Relaxed surfaces of Na2WO4 (Fd-3m)

Miller indices refer to the conventional cell with roughly a = 9.1 Å. A slab's termination, or an adsorbate's site, needn't be the most stable one. Unless it was free, the lattice is the bulk crystal's, which may come from another functional.

A (331) slab (20 Na, 40 O and 10 W atoms), relaxed in r2SCAN with the first 31 atoms held:
70
Lattice="6.4268 0 0 3.2134 14.0069 0 0 0 28.0332" pbc="T T F"
Na 4.82 2.58 11.931
Na 3.213 9.584 11.931
Na 6.427 9.584 11.931
O 4.82 0.231 12.331
O 1.607 0.437 12.283
O 3.363 7.269 12.477
O 6.277 7.269 12.477
W 4.82 6.266 12.713
Na 4.82 12.164 12.974
W 1.607 4.055 13.235
O 3.064 3.052 13.471
O 6.577 3.052 13.471
O 8.034 10.09 13.617
O 4.82 9.884 13.665
Na 3.213 0.737 14.017
Na 6.427 0.737 14.017
Na 8.034 7.741 14.017
O 1.607 5.392 14.416
O 4.82 5.598 14.368
O 3.064 12.429 14.562
O 6.577 12.429 14.562
W 8.034 11.427 14.799
Na 4.82 3.317 15.059
W 4.82 9.215 15.32
O 3.363 8.212 15.556
O 6.277 8.212 15.556
O 1.607 1.243 15.702
O 4.82 1.037 15.751
Na 3.213 5.898 16.102
Na 6.427 5.898 16.102
Na 4.82 12.901 16.102
O 4.82 8.317 7.529
W 4.82 7.734 9.147
O 3.376 6.697 9.43
O 6.264 6.697 9.43
O 4.82 13.95 9.453
O 8.034 13.379 9.564
Na 4.82 11.714 9.722
Na 3.233 4.453 9.93
Na 6.407 4.453 9.93
O 4.82 9.166 10.283
O 3.032 2.28 10.449
O 6.608 2.28 10.449
W 1.607 1.219 10.646
Na 1.607 6.881 10.774
W 8.034 12.829 11.19
O 3.07 11.785 11.428
O 6.57 11.785 11.428
O 1.607 4.762 11.608
O 4.82 4.912 11.572
O 4.82 10.583 16.482
O 8.034 10.764 16.472
O 3.076 3.685 16.639
O 6.564 3.685 16.639
W 1.607 2.672 16.803
Na 8.034 8.582 17.165
W 4.82 0.298 17.39
O 4.82 6.262 17.838
O 3.072 13.295 17.751
O 6.568 13.295 17.751
Na 3.212 10.924 17.986
Na 6.429 10.924 17.986
Na 4.82 3.895 18.239
O 4.82 1.605 18.543
O 1.607 2.129 18.469
O 3.368 8.749 18.631
O 6.272 8.749 18.631
W 4.82 7.727 18.925
Na 1.607 0.095 19.026
O 4.82 7.188 20.565

A (310) slab (32 Na, 64 O and 16 W atoms), relaxed in r2SCAN with the first 50 atoms held:
112
Lattice="9.0889 0 0 0 14.3708 0 0 0 27.4858" pbc="T T F"
O 4.65 0.652 11.453
O 8.983 7.837 11.453
Na 2.272 0.719 11.587
W 1.136 4.311 11.587
Na 2.272 7.904 11.587
W 3.408 11.497 11.587
O 8.983 0.786 11.721
O 4.65 7.971 11.721
O 2.166 3.008 12.239
O 2.378 10.194 12.239
Na 4.544 2.874 12.306
Na 0 10.06 12.306
O 6.923 2.74 12.373
O 6.711 9.926 12.373
O 0.106 4.963 12.89
O 4.439 12.148 12.89
W 7.953 1.437 13.024
Na 6.817 5.03 13.024
W 5.681 8.622 13.024
Na 6.817 12.215 13.024
O 4.439 5.097 13.158
O 0.106 12.282 13.158
Na 4.544 0 13.743
O 6.923 0.134 13.676
Na 0 7.185 13.743
O 6.711 7.319 13.676
O 2.378 7.051 13.81
O 2.166 14.237 13.81
O 8.983 2.089 14.327
O 4.65 9.274 14.327
Na 2.272 2.156 14.461
W 3.408 5.748 14.461
Na 2.272 9.341 14.461
W 1.136 12.934 14.461
O 4.65 2.223 14.595
O 8.983 9.408 14.595
O 2.378 4.445 15.113
O 2.166 11.631 15.113
O 6.711 4.177 15.247
Na 0 4.311 15.18
O 6.923 11.363 15.247
Na 4.544 11.497 15.18
O 4.439 6.4 15.765
O 0.106 13.585 15.765
W 5.681 2.874 15.898
Na 6.817 6.467 15.898
W 7.953 10.06 15.898
Na 6.817 13.652 15.898
O 0.106 6.534 16.032
O 4.439 13.719 16.032
O 4.279 2.451 7.32
O 0.266 9.637 7.32
O 2.303 4.379 8.035
O 2.242 11.564 8.035
Na 0.1 4.513 8.135
Na 4.444 11.698 8.135
W 3.306 3.01 8.633
W 1.239 10.196 8.633
Na 1.971 6.588 8.736
Na 2.574 13.774 8.736
O 8.833 6.575 8.822
O 4.801 13.76 8.822
O 2.229 1.636 9.175
O 2.316 8.821 9.175
O 6.81 1.319 9.549
O 6.823 8.505 9.549
Na 9.059 1.578 9.67
Na 4.575 8.764 9.67
O 4.406 3.605 9.932
O 0.138 10.79 9.932
W 5.756 0.032 10.178
W 7.877 7.218 10.178
Na 6.73 3.53 10.259
O 0.065 3.714 10.263
Na 6.903 10.715 10.259
O 4.479 10.899 10.263
O 6.836 5.873 10.743
O 6.797 13.059 10.743
O 2.142 5.622 10.891
O 2.403 12.807 10.891
Na 4.483 5.716 11.064
Na 0.061 12.902 11.064
O 6.702 1.554 16.529
O 6.932 8.74 16.529
O 2.241 1.328 16.595
Na 9.021 1.501 16.637
O 2.303 8.513 16.595
Na 4.613 8.686 16.637
O 4.609 3.502 17.144
O 9.024 10.687 17.144
W 1.295 7.168 17.256
W 3.25 14.353 17.256
O 9.042 3.673 17.38
O 4.591 10.858 17.38
Na 2.271 3.595 17.49
Na 2.273 10.78 17.49
O 2.399 5.897 17.828
O 2.145 13.083 17.828
Na 4.63 5.479 18.152
O 6.893 5.709 18.203
Na 9.003 12.665 18.152
O 6.74 12.895 18.203
O 4.103 0.644 18.619
O 0.442 7.83 18.619
W 7.98 4.32 18.718
W 5.653 11.505 18.718
Na 6.234 0.873 18.975
Na 7.399 8.058 18.975
O 7.006 2.963 19.292
O 6.628 10.149 19.292
O 9.007 4.854 20
O 4.627 12.04 20
